Relaxed structures from a DFT study of P on S's site in free-standing monolayer 1T-SnS2

They can include metastable forms and reference structures, such as a clean host or a free molecule. Learned potentials proposed many of the starting structures, and made any amorphous part.

A slab (PS71Sn36, charge +2, net moment 1 μB), relaxed in HSE06:
108
Lattice="21.9573 0 0 -10.9787 19.0156 0 0 0 19" pbc="T T F"
S 0.127 4.297 7.663
S 3.834 4.288 7.767
S 1.878 7.437 7.838
S -1.844 7.46 7.799
S 14.578 4.229 7.91
S 18.259 4.16 7.866
S 5.54 7.419 7.905
S 16.449 7.393 7.897
S -3.683 10.617 7.92
S 0.003 10.616 7.904
S 3.676 10.585 7.935
S 5.444 1.044 8.047
S 7.368 4.211 7.976
S 10.99 4.204 8.007
S 9.172 7.385 7.961
S 12.806 7.39 7.954
S 7.331 10.554 7.961
S 10.988 10.551 7.975
S 14.629 10.577 7.962
S 5.482 13.729 8.006
S 9.149 13.687 7.996
S 12.805 13.743 8.028
S -5.518 13.784 8.017
S -1.846 13.781 7.994
S 1.83 13.77 7.998
S 20.075 0.898 8.089
S 12.843 1.043 8.085
S 9.149 1.05 8.056
S -3.69 16.926 8.058
S -0.002 16.924 8.056
S 3.671 16.925 8.086
S 7.298 16.87 8.088
S 10.971 16.884 8.104
S -7.379 16.951 8.103
S 16.568 1.03 8.189
S 1.628 1.072 8.186
Sn -1.688 3.361 8.98
Sn 2.062 3.313 9.084
Sn 0.012 6.455 9.219
Sn 16.325 3.234 9.309
Sn -3.651 6.42 9.293
Sn 3.708 6.397 9.303
Sn -1.834 9.565 9.321
Sn 1.836 9.556 9.345
Sn 5.564 3.171 9.423
Sn 7.346 6.344 9.403
Sn 10.985 6.336 9.43
Sn 14.628 6.363 9.385
Sn -5.49 9.542 9.376
Sn 5.497 9.507 9.395
Sn 9.158 9.489 9.424
Sn 12.816 9.498 9.42
Sn 7.301 12.62 9.446
Sn -3.67 12.708 9.429
Sn -0.008 12.703 9.416
Sn 3.649 12.671 9.433
Sn 7.311 -0.001 9.51
Sn 9.166 3.167 9.478
Sn 12.778 3.16 9.484
Sn 10.992 12.625 9.458
Sn -7.32 12.676 9.455
Sn 9.125 15.699 9.492
Sn 1.817 15.843 9.501
Sn 5.466 15.783 9.518
Sn 12.797 15.803 9.544
Sn -5.505 15.862 9.516
Sn -1.842 15.857 9.494
Sn -0.009 19.007 9.522
Sn 3.633 0.014 9.567
Sn 3.648 18.987 9.583
Sn 10.85 18.835 9.668
Sn 7.331 18.851 9.653
S -1.798 5.354 10.622
S 1.763 5.208 10.659
S 3.593 2.23 10.827
S 16.551 5.237 10.78
S 5.452 5.298 10.811
S 3.628 8.419 10.807
S 14.681 8.428 10.848
S -3.644 8.464 10.783
S 0.007 8.456 10.752
S -1.832 11.609 10.843
S 7.312 2.133 10.934
S 14.707 2.159 10.936
S 9.151 5.291 10.892
S 12.851 5.287 10.876
S 7.311 8.431 10.858
S 10.997 8.432 10.876
S -5.482 11.613 10.874
S 1.816 11.604 10.855
S 5.463 11.567 10.882
S 9.147 11.573 10.892
S 12.829 11.576 10.899
S 3.638 14.749 10.942
S 7.288 14.678 10.942
S -3.67 14.787 10.933
S -0.013 14.775 10.926
P 20.781 1.976 11.005
S 10.987 2.121 10.959
S 10.978 14.698 10.951
S -7.324 14.778 10.96
S 5.462 17.898 11.039
S -9.186 17.978 11.041
S -5.511 17.985 10.983
S -1.846 17.961 10.964
S 1.811 17.95 10.993
S 9.097 17.662 11.068
S 18.755 1.783 11.337

A slab (PS71Sn36, charge +1, net moment 2 μB), relaxed in HSE06:
108
Lattice="21.9573 0 0 -10.9787 19.0156 0 0 0 19" pbc="T T F"
S 0.005 4.261 7.944
S 3.717 4.254 7.978
S 18.233 4.259 7.956
S -1.846 7.421 8.001
S 1.848 7.421 8.005
S 5.511 7.411 8.043
S 16.445 7.413 8.037
S 0 10.583 8.04
S 1.775 1.032 8.146
S 20.184 1.028 8.127
S 5.464 1.053 8.098
S 9.141 1.06 8.083
S 12.812 1.06 8.078
S 16.489 1.053 8.082
S 7.328 4.226 8.066
S 10.977 4.228 8.077
S 14.625 4.227 8.057
S 9.154 7.397 8.078
S 12.8 7.398 8.075
S -3.67 10.579 8.054
S 3.67 10.578 8.054
S 7.327 10.564 8.077
S 10.978 10.56 8.091
S 14.629 10.565 8.076
S -5.498 13.742 8.084
S -1.835 13.747 8.067
S 1.833 13.746 8.065
S 5.497 13.74 8.079
S 9.151 13.72 8.096
S 12.806 13.722 8.099
S -7.338 16.913 8.118
S -3.672 16.911 8.087
S -0.002 16.911 8.074
S 3.669 16.909 8.079
S 7.337 16.909 8.105
S 10.979 16.876 8.127
Sn 20.046 3.263 9.314
Sn 1.906 3.265 9.351
Sn 0 6.382 9.418
Sn 7.325 -0.002 9.54
Sn 10.978 0 9.528
Sn 5.517 3.173 9.513
Sn 9.156 3.171 9.53
Sn 12.801 3.171 9.524
Sn 16.439 3.173 9.497
Sn 7.328 6.344 9.518
Sn 10.978 6.338 9.534
Sn 14.629 6.344 9.51
Sn -3.679 6.38 9.454
Sn 3.679 6.381 9.465
Sn -5.493 9.517 9.512
Sn -1.831 9.532 9.483
Sn 1.831 9.532 9.484
Sn 5.492 9.518 9.514
Sn 9.149 9.502 9.54
Sn 12.808 9.501 9.539
Sn -7.31 12.66 9.539
Sn -3.658 12.685 9.52
Sn -0.001 12.691 9.51
Sn 3.657 12.685 9.517
Sn 7.309 12.66 9.537
Sn -5.483 15.843 9.546
Sn 5.482 15.843 9.537
Sn -1.828 15.851 9.528
Sn 1.827 15.851 9.524
Sn 3.653 19.014 9.53
Sn 10.978 12.654 9.555
Sn 9.124 15.79 9.566
Sn 12.832 15.791 9.573
Sn -7.31 19.008 9.586
Sn 7.309 19.008 9.565
Sn 10.975 18.843 9.658
P 0.012 2.063 10.886
S 3.608 2.159 10.949
S 18.358 2.16 10.925
S -1.817 5.27 10.859
S 1.817 5.286 10.873
S 5.463 5.287 10.94
S 16.496 5.283 10.928
S -3.645 8.445 10.939
S -0.002 8.443 10.915
S 3.645 8.451 10.943
S 7.311 2.119 10.984
S 10.981 2.113 10.981
S 14.651 2.119 10.973
S 9.142 5.28 10.979
S 12.818 5.279 10.975
S 7.306 8.444 10.975
S 10.979 8.443 10.99
S 14.652 8.442 10.971
S -5.475 11.609 10.978
S -1.825 11.619 10.957
S 1.824 11.62 10.957
S 5.474 11.612 10.977
S 9.139 11.608 10.995
S 12.817 11.607 10.996
S -7.296 14.76 11.007
S -3.652 14.79 10.983
S 0 14.792 10.973
S 3.653 14.792 10.978
S 7.294 14.762 11.001
S 10.976 14.765 11.011
S 9.096 17.887 11.046
S -5.479 17.962 11.009
S -1.827 17.962 10.984
S 1.829 17.962 10.979
S 5.481 17.966 10.995
S -9.104 17.886 11.056

A slab (PS71Sn36, charge +1), relaxed in HSE06:
108
Lattice="21.9573 0 0 -10.9787 19.0156 0 0 0 19" pbc="T T F"
S 0.114 4.281 7.705
S 3.847 4.296 7.806
S 18.297 4.139 7.946
S 1.859 7.419 7.895
S -1.849 7.453 7.853
S -0.004 10.607 7.945
S 20.043 0.86 7.952
S 7.371 4.215 8.023
S 14.584 4.237 7.956
S 5.536 7.419 7.953
S 9.174 7.387 8.01
S 12.814 7.391 8.009
S 16.468 7.377 7.967
S -3.682 10.61 7.966
S 3.667 10.574 7.973
S 7.332 10.557 8.001
S 10.991 10.558 8.022
S 14.633 10.575 8.011
S 5.476 13.725 8.031
S 9.155 13.705 8.039
S -1.85 13.775 8.026
S 1.822 13.761 8.023
S 5.446 1.047 8.085
S 12.83 1.048 8.109
S 9.146 1.055 8.092
S 10.994 4.209 8.054
S -5.519 13.784 8.052
S 12.8 13.765 8.077
S -3.692 16.926 8.087
S -0.009 16.922 8.08
S 3.657 16.915 8.093
S 7.292 16.862 8.095
S -7.378 16.953 8.138
S 16.522 1.035 8.159
S 1.644 1.071 8.204
S 10.967 16.958 8.193
Sn -1.655 3.158 9.007
Sn 2.051 3.308 9.092
Sn 16.354 3.221 9.33
Sn -0.017 6.404 9.281
Sn 7.343 6.346 9.449
Sn -3.621 6.377 9.372
Sn 3.694 6.39 9.351
Sn 14.644 6.357 9.443
Sn -5.483 9.531 9.427
Sn -1.835 9.545 9.37
Sn 1.826 9.538 9.385
Sn 5.493 9.509 9.434
Sn -0.011 12.697 9.447
Sn 7.302 0.001 9.541
Sn 5.557 3.169 9.465
Sn 9.169 3.169 9.521
Sn 12.794 3.159 9.522
Sn 10.991 6.338 9.479
Sn 9.159 9.499 9.466
Sn 12.82 9.504 9.466
Sn 7.302 12.637 9.475
Sn 10.99 12.647 9.5
Sn -7.328 12.691 9.493
Sn -3.674 12.705 9.465
Sn 3.649 12.672 9.459
Sn 9.13 15.741 9.529
Sn 1.82 15.844 9.518
Sn 5.478 15.805 9.533
Sn -5.517 15.871 9.547
Sn -1.846 15.857 9.52
Sn -0.007 19.008 9.548
Sn 3.604 0.02 9.603
Sn 12.772 15.853 9.6
Sn 7.362 18.91 9.605
Sn 3.662 18.988 9.585
Sn 10.783 18.974 9.783
S 1.778 5.191 10.697
S -1.79 5.328 10.685
S 16.541 5.221 10.833
S 0.008 8.447 10.796
S 3.629 8.42 10.849
S -3.644 8.463 10.837
S 3.595 2.238 10.859
S 5.457 5.301 10.855
S 9.154 5.294 10.936
S 12.85 5.286 10.922
S 7.311 8.437 10.899
S 10.996 8.438 10.921
S 14.679 8.431 10.899
S -5.486 11.618 10.911
S -1.833 11.61 10.877
S 1.816 11.603 10.884
S 5.46 11.569 10.911
S 9.144 11.58 10.927
S 12.828 11.582 10.939
S -0.013 14.777 10.947
S 7.316 2.135 10.972
S 10.992 2.12 10.992
S 14.714 2.154 10.956
S 7.278 14.677 10.965
S 10.971 14.701 10.997
S -7.328 14.787 10.993
S -3.671 14.79 10.96
S 3.639 14.756 10.956
S 5.473 17.92 11.019
S -5.511 17.991 11.011
S -1.846 17.963 10.989
S 1.815 17.952 11.005
S 9.042 17.655 11.103
S -9.182 17.99 11.084
P -1.051 2.056 11.169
S 18.804 1.755 11.295

A slab (PS71Sn36, net moment 1 μB), relaxed in HSE06:
108
Lattice="21.9573 0 0 -10.9787 19.0156 0 0 0 19" pbc="T T F"
S 9.145 1.063 8.033
S 12.806 1.063 8.023
S 16.468 1.06 8.045
S 10.975 4.235 8.048
S 14.633 4.232 8.046
S -1.832 7.393 8.049
S 16.461 7.396 8.048
S -3.665 10.563 8.026
S 0.001 10.559 8.02
S 3.666 10.559 8.032
S 14.629 10.563 8.049
S -5.496 13.732 8.034
S -1.834 13.733 8.008
S 1.833 13.731 8.006
S 5.496 13.728 8.03
S -3.666 16.907 8.027
S -0.002 16.906 8.006
S 3.664 16.904 8.016
S 1.846 1.049 8.104
S 20.119 1.05 8.096
S 5.49 1.062 8.065
S 0.003 4.236 8.099
S 3.67 4.23 8.085
S 7.319 4.231 8.065
S 18.289 4.231 8.066
S 1.837 7.392 8.057
S 5.495 7.393 8.064
S 9.148 7.397 8.068
S 12.803 7.398 8.06
S 7.326 10.56 8.055
S 10.977 10.563 8.067
S 9.153 13.729 8.062
S 12.804 13.731 8.064
S -7.323 16.9 8.065
S 7.325 16.898 8.053
S 10.981 16.892 8.082
Sn 10.978 -0.001 9.466
Sn 5.515 3.166 9.53
Sn 9.155 3.168 9.5
Sn 12.801 3.168 9.488
Sn 16.441 3.166 9.507
Sn 20.063 3.206 9.544
Sn 0 6.346 9.518
Sn 7.324 6.341 9.522
Sn 10.978 6.34 9.514
Sn 14.632 6.342 9.506
Sn -3.67 6.363 9.509
Sn 3.67 6.361 9.527
Sn -5.492 9.515 9.491
Sn -1.831 9.514 9.478
Sn 1.831 9.514 9.483
Sn 5.492 9.514 9.502
Sn 9.15 9.507 9.519
Sn 12.807 9.508 9.514
Sn -7.315 12.672 9.5
Sn -3.659 12.678 9.469
Sn 0 12.679 9.455
Sn 3.658 12.678 9.469
Sn 7.315 12.672 9.5
Sn 10.979 12.672 9.521
Sn -9.133 15.827 9.528
Sn -5.484 15.842 9.49
Sn -1.829 15.846 9.458
Sn 1.828 15.846 9.452
Sn 5.484 15.843 9.479
Sn 9.134 15.827 9.522
Sn -7.312 19.011 9.529
Sn -3.654 19.013 9.49
Sn 3.653 19.014 9.473
Sn 7.312 19.011 9.512
Sn 1.893 3.203 9.556
Sn 10.98 18.946 9.554
P -0.004 2.115 10.89
S 10.982 2.103 10.936
S 14.612 2.105 10.94
S -3.666 8.477 10.944
S -0.002 8.472 10.941
S -5.48 11.624 10.938
S -1.826 11.63 10.916
S 1.825 11.632 10.918
S 5.479 11.627 10.942
S -3.647 14.787 10.922
S 0.001 14.79 10.903
S 3.648 14.79 10.916
S -1.82 17.95 10.921
S 1.824 17.951 10.913
S 5.47 17.951 10.935
S 3.72 2.108 10.994
S 7.348 2.105 10.959
S 18.234 2.11 10.975
S -1.859 5.337 10.977
S 1.854 5.337 10.988
S 5.499 5.289 10.973
S 9.155 5.278 10.963
S 12.807 5.277 10.953
S 16.458 5.287 10.952
S 3.664 8.48 10.956
S 7.317 8.457 10.965
S 10.98 8.451 10.967
S 14.641 8.455 10.954
S 9.143 11.62 10.964
S 12.815 11.618 10.962
S -7.298 14.77 10.959
S 7.297 14.773 10.952
S 10.977 14.779 10.97
S -9.116 17.91 10.993
S -5.47 17.948 10.952
S 9.112 17.911 10.984

A slab (PS71Sn36, net moment 1 μB), relaxed in HSE06:
108
Lattice="21.9573 0 0 -10.9787 19.0156 0 0 0 19" pbc="T T F"
S 0.138 4.305 7.698
S 3.861 4.306 7.803
S 20.019 0.873 7.881
S 1.853 7.422 7.921
S -1.857 7.459 7.908
S 7.387 4.214 8.039
S 18.314 4.219 7.974
S 5.542 7.416 7.969
S 9.194 7.374 8.044
S 16.464 7.38 8.042
S 7.335 10.546 8.007
S 11 10.539 8.031
S -3.686 10.611 7.99
S -0.007 10.608 7.969
S 3.665 10.569 7.989
S 14.638 10.57 8.03
S 5.466 13.717 8.031
S 9.155 13.688 8.014
S -5.517 13.78 8.046
S -1.852 13.774 8.034
S 1.815 13.756 8.038
S 1.661 1.081 8.149
S 5.452 1.051 8.068
S 9.146 1.054 8.109
S 11.029 4.201 8.13
S 12.842 7.358 8.088
S 12.802 13.757 8.053
S 7.279 16.834 8.056
S -7.373 16.948 8.1
S -3.691 16.926 8.081
S -0.02 16.923 8.094
S 3.636 16.91 8.119
S 10.969 16.954 8.133
S 16.46 0.98 8.178
S 12.814 1.054 8.165
S 14.665 4.19 8.183
Sn -1.675 3.171 8.927
Sn 2.05 3.313 9.068
Sn -0.028 6.412 9.323
Sn 3.694 6.39 9.367
Sn -1.839 9.544 9.403
Sn 1.824 9.539 9.409
Sn 5.496 9.507 9.447
Sn 7.301 0.003 9.537
Sn 5.556 3.168 9.459
Sn 7.352 6.341 9.468
Sn 11.012 6.326 9.547
Sn -3.627 6.359 9.462
Sn -5.481 9.518 9.464
Sn 9.167 9.492 9.48
Sn 12.829 9.495 9.496
Sn 7.301 12.636 9.466
Sn 10.991 12.646 9.484
Sn -3.677 12.701 9.472
Sn -0.014 12.696 9.463
Sn 3.647 12.673 9.471
Sn 14.628 12.687 9.486
Sn 9.121 15.746 9.479
Sn 1.815 15.843 9.535
Sn 5.469 15.81 9.533
Sn -5.521 15.871 9.528
Sn -1.848 15.858 9.522
Sn 7.321 18.917 9.527
Sn 3.596 0.02 9.56
Sn 12.83 3.148 9.637
Sn 9.179 3.165 9.552
Sn 14.675 6.332 9.571
Sn 12.767 15.856 9.555
Sn -0.003 19.011 9.577
Sn 3.659 18.995 9.635
Sn 16.472 3.157 9.669
Sn 10.769 18.977 9.706
S 1.796 5.185 10.701
S -1.752 5.335 10.745
S 3.578 2.23 10.834
S 0.026 8.462 10.832
S 5.457 5.295 10.862
S 3.639 8.421 10.866
S 7.31 8.44 10.912
S -3.624 8.499 10.884
S -5.491 11.636 10.923
S -1.831 11.625 10.896
S 1.821 11.607 10.901
S 5.467 11.569 10.915
S 9.144 11.588 10.92
S 12.817 11.606 10.939
S 7.287 14.675 10.943
S 7.292 2.129 10.978
S 10.947 2.106 11.043
S 9.135 5.294 10.974
S 12.824 5.296 11.035
S 16.546 5.419 11.027
S 10.984 8.454 10.957
S 14.661 8.48 10.956
S 3.643 14.742 10.968
S 10.966 14.715 10.957
S -7.34 14.797 10.967
S -3.682 14.796 10.956
S -0.022 14.771 10.959
S 9.032 17.665 11.033
S 1.798 17.918 11.033
S 5.492 17.89 11.03
S -9.191 17.989 11.028
S -5.527 17.992 10.987
S -1.863 17.955 10.997
S 14.563 2.05 11.132
P -1.049 2.065 11.084
S 18.846 1.697 11.302

A slab (PS71Sn36, charge -1), relaxed in HSE06:
108
Lattice="21.9573 0 0 -10.9787 19.0156 0 0 0 19" pbc="T T F"
S 1.868 1.034 7.982
S 20.089 1.034 7.982
S 5.5 1.056 7.993
S 9.15 1.056 7.976
S 12.806 1.056 7.976
S 16.457 1.056 7.993
S 7.305 4.223 7.997
S 10.978 4.225 7.98
S 14.651 4.223 7.997
S 0 4.27 7.981
S -1.835 7.405 7.992
S 1.835 7.405 7.992
S 5.48 7.385 7.997
S 9.144 7.393 7.984
S 12.812 7.393 7.984
S 16.477 7.385 7.996
S -3.66 10.567 7.975
S 0 10.569 7.973
S 3.66 10.567 7.976
S 7.318 10.565 7.981
S 10.978 10.569 7.984
S 14.638 10.565 7.98
S -5.488 13.733 7.976
S -1.83 13.734 7.968
S 1.83 13.734 7.968
S 5.487 13.733 7.977
S 9.153 13.747 7.998
S 12.804 13.747 7.997
S -7.313 16.893 7.993
S -3.656 16.901 7.974
S 0 16.903 7.968
S 3.655 16.901 7.974
S 7.313 16.893 7.994
S 3.621 4.204 8.054
S 18.336 4.204 8.054
S 10.978 16.947 8.055
Sn 3.645 0.008 9.447
Sn 7.314 0.001 9.43
Sn 10.978 0.001 9.422
Sn 14.643 0.001 9.431
Sn 18.312 0.008 9.448
Sn 9.145 3.166 9.43
Sn 12.812 3.166 9.43
Sn 0 6.323 9.446
Sn 7.31 6.333 9.442
Sn 10.978 6.338 9.429
Sn 14.647 6.333 9.442
Sn -5.485 9.506 9.43
Sn -1.828 9.504 9.43
Sn 1.828 9.504 9.43
Sn 5.485 9.506 9.43
Sn 9.148 9.508 9.429
Sn 12.809 9.508 9.429
Sn -7.319 12.682 9.43
Sn -3.661 12.677 9.421
Sn 0 12.676 9.417
Sn 3.66 12.677 9.422
Sn 7.318 12.682 9.431
Sn 10.978 12.688 9.443
Sn -1.831 15.847 9.417
Sn 1.831 15.847 9.417
Sn -5.493 15.85 9.43
Sn 5.492 15.85 9.431
Sn 0 0.068 9.519
Sn -1.772 3.136 9.518
Sn 1.771 3.136 9.518
Sn 5.473 3.158 9.466
Sn 16.483 3.158 9.466
Sn -3.642 6.331 9.466
Sn 3.642 6.331 9.466
Sn -9.147 15.866 9.467
Sn 9.146 15.866 9.467
S 3.717 2.088 10.93
S 7.344 2.111 10.89
S 10.978 2.112 10.876
S 14.613 2.111 10.89
S 18.239 2.088 10.93
S -1.837 5.346 10.929
S 1.837 5.345 10.93
S 5.5 5.289 10.905
S 9.155 5.283 10.881
S 12.802 5.283 10.881
S 16.457 5.289 10.905
S -3.67 8.474 10.889
S 0 8.471 10.88
S 3.669 8.475 10.89
S 7.323 8.456 10.881
S 10.979 8.451 10.878
S 14.634 8.456 10.881
S -5.489 11.621 10.875
S -1.83 11.628 10.871
S 1.83 11.628 10.871
S 5.488 11.621 10.876
S 9.147 11.615 10.882
S 12.81 11.615 10.881
S -7.305 14.77 10.89
S -3.654 14.786 10.871
S 0 14.79 10.866
S 3.653 14.786 10.872
S 7.304 14.77 10.891
S 10.978 14.777 10.906
S -9.098 17.921 10.93
S -5.473 17.95 10.881
S 5.472 17.95 10.882
S 9.098 17.921 10.931
S -1.824 17.956 10.871
S 1.823 17.956 10.871
P 0 2.114 11.032

A slab (PS71Sn36, charge +2, net moment 1 μB), relaxed in rev-vdW-DF2:
108
Lattice="22.0974 0 0 -11.0487 19.1369 0 0 0 19" pbc="T T F"
S 0.148 4.339 7.61
S 18.354 4.199 7.833
S 3.863 4.309 7.771
S -1.861 7.517 7.78
S 1.896 7.492 7.827
S 14.677 4.251 7.934
S 16.541 7.448 7.896
S 5.577 7.464 7.909
S -3.71 10.689 7.924
S 0.004 10.688 7.904
S 3.701 10.656 7.936
S 7.417 4.235 7.991
S 11.062 4.229 8.029
S 9.232 7.429 7.973
S 12.885 7.436 7.969
S 7.379 10.621 7.963
S 11.058 10.62 7.985
S 14.718 10.649 7.974
S 5.518 13.823 8.007
S 9.213 13.781 8.002
S 12.883 13.843 8.047
S -5.555 13.875 8.03
S -1.857 13.871 8.003
S 1.843 13.861 8.004
S 20.192 0.891 8.062
S 5.477 1.047 8.061
S 9.207 1.059 8.075
S 12.922 1.052 8.102
S -3.713 17.034 8.072
S -0.001 17.035 8.069
S 3.695 17.036 8.094
S 7.35 16.98 8.084
S 11.045 17.027 8.147
S -7.427 17.055 8.121
S 16.665 1.036 8.188
S 1.629 1.06 8.188
Sn -1.694 3.36 8.923
Sn 2.061 3.325 9.1
Sn 0.009 6.491 9.224
Sn 3.726 6.433 9.334
Sn -3.676 6.462 9.306
Sn 16.448 3.255 9.359
Sn 7.39 6.383 9.447
Sn 14.722 6.405 9.432
Sn -5.526 9.604 9.417
Sn -1.846 9.625 9.353
Sn 1.846 9.614 9.378
Sn 5.531 9.567 9.432
Sn 5.594 3.191 9.467
Sn 9.224 3.189 9.533
Sn 12.865 3.183 9.54
Sn 11.054 6.377 9.482
Sn 9.215 9.551 9.466
Sn 12.897 9.56 9.467
Sn 7.349 12.703 9.478
Sn 11.061 12.709 9.504
Sn -7.369 12.76 9.503
Sn -3.694 12.789 9.473
Sn -0.009 12.784 9.457
Sn 3.673 12.752 9.471
Sn 9.189 15.807 9.533
Sn 1.828 15.945 9.545
Sn -1.854 15.959 9.541
Sn 3.652 0.012 9.616
Sn 7.356 -0.001 9.561
Sn 5.502 15.887 9.555
Sn 12.878 15.912 9.608
Sn -5.54 15.964 9.567
Sn -0.01 19.13 9.576
Sn 3.67 19.111 9.629
Sn 7.377 18.973 9.673
Sn 10.922 18.982 9.771
S -1.812 5.359 10.639
S 1.756 5.234 10.709
S -3.664 8.51 10.846
S 0.003 8.496 10.81
S 3.596 2.25 10.897
S 5.479 5.335 10.887
S 16.67 5.282 10.854
S 3.645 8.468 10.875
S 7.353 8.489 10.933
S 14.777 8.484 10.929
S -1.842 11.678 10.916
S 1.828 11.675 10.927
S 7.352 2.149 11.02
S 11.06 2.135 11.048
S 14.814 2.173 11.021
S 9.206 5.329 10.978
S 12.935 5.326 10.964
S 11.064 8.491 10.958
S 5.498 11.642 10.952
S -5.516 11.685 10.954
S 9.2 11.652 10.966
S 12.908 11.652 10.981
S 3.665 14.846 11.017
S 7.335 14.774 11.011
S 11.039 14.793 11.037
S -7.368 14.869 11.049
S -3.691 14.878 11.016
S -0.012 14.867 11.005
S -1.858 18.075 11.05
P -1.143 2.05 11.05
S 5.503 18.021 11.111
S -9.224 18.083 11.147
S -5.545 18.101 11.068
S 1.825 18.063 11.076
S 9.126 17.771 11.153
S 18.931 1.839 11.39

A slab (PS71Sn36, charge +1), relaxed in rev-vdW-DF2:
108
Lattice="22.0974 0 0 -11.0487 19.1369 0 0 0 19" pbc="T T F"
S 0.143 4.334 7.685
S 3.876 4.319 7.831
S 20.171 0.854 7.93
S 18.392 4.189 7.95
S -1.867 7.515 7.875
S 1.877 7.474 7.908
S 14.723 4.243 8.044
S 9.246 7.429 8.042
S 16.57 7.429 8.013
S 5.579 7.464 7.972
S 3.693 10.641 7.992
S 7.386 10.618 8.022
S -3.711 10.685 8.008
S -0.008 10.68 7.972
S 1.83 13.846 8.046
S 5.51 13.803 8.042
S 5.478 1.05 8.118
S 9.204 1.061 8.13
S 12.908 1.056 8.145
S 7.429 4.237 8.052
S 11.084 4.231 8.099
S 12.911 7.429 8.06
S 11.07 10.621 8.06
S 14.726 10.646 8.06
S 9.221 13.788 8.06
S -5.56 13.875 8.099
S -1.868 13.865 8.063
S 12.879 13.858 8.121
S 7.336 16.945 8.079
S -3.72 17.034 8.127
S -0.016 17.031 8.111
S 3.672 17.015 8.104
S 16.595 1.042 8.151
S 1.649 1.071 8.217
S -7.431 17.059 8.178
S 11.039 17.08 8.226
Sn -1.664 3.191 8.953
Sn 2.06 3.326 9.142
Sn -0.015 6.458 9.326
Sn -3.64 6.428 9.44
Sn 3.721 6.431 9.401
Sn -1.846 9.612 9.438
Sn 1.839 9.603 9.441
Sn 5.595 3.19 9.523
Sn 16.522 3.21 9.468
Sn 7.396 6.384 9.507
Sn 14.752 6.384 9.536
Sn -5.518 9.595 9.51
Sn 5.531 9.567 9.488
Sn 9.223 9.555 9.53
Sn 12.906 9.56 9.547
Sn 7.349 12.713 9.526
Sn -3.7 12.788 9.544
Sn -0.012 12.778 9.512
Sn 3.672 12.751 9.513
Sn 7.347 0.002 9.613
Sn 9.238 3.188 9.592
Sn 12.9 3.177 9.606
Sn 11.072 6.373 9.555
Sn 11.059 12.727 9.571
Sn 14.719 12.775 9.576
Sn 9.183 15.844 9.577
Sn 1.829 15.942 9.574
Sn 5.507 15.898 9.57
Sn -5.556 15.974 9.627
Sn -1.86 15.959 9.591
Sn 7.379 19.019 9.582
Sn -0.006 19.128 9.62
Sn 3.682 19.101 9.637
Sn 3.619 0.022 9.67
Sn 12.846 15.959 9.677
Sn 10.839 19.109 9.844
S 1.781 5.226 10.778
S -1.787 5.371 10.758
S 5.491 5.337 10.944
S -3.661 8.523 10.945
S 0.016 8.503 10.886
S 3.654 8.47 10.936
S 3.607 2.259 10.95
S 9.212 5.327 11.039
S 12.936 5.315 11.047
S 16.674 5.269 10.963
S 7.358 8.49 10.991
S 11.065 8.49 11.029
S 14.777 8.485 11.018
S 5.497 11.641 10.998
S -5.522 11.698 11.028
S -1.84 11.686 10.983
S 1.833 11.679 10.977
S 9.196 11.654 11.023
S 3.665 14.847 11.041
S 7.321 14.772 11.042
S -0.01 14.87 11.047
S 11.071 2.129 11.101
S 14.824 2.139 11.08
S 7.361 2.152 11.073
S 12.904 11.658 11.052
S 11.022 14.805 11.097
S -7.383 14.888 11.108
S -3.695 14.888 11.072
S 5.515 18.024 11.083
S -5.552 18.111 11.118
S -1.858 18.078 11.096
S 1.83 18.057 11.1
P -1.173 2.143 11.209
S 9.059 17.788 11.167
S -9.252 18.117 11.191
S 18.825 1.804 11.315
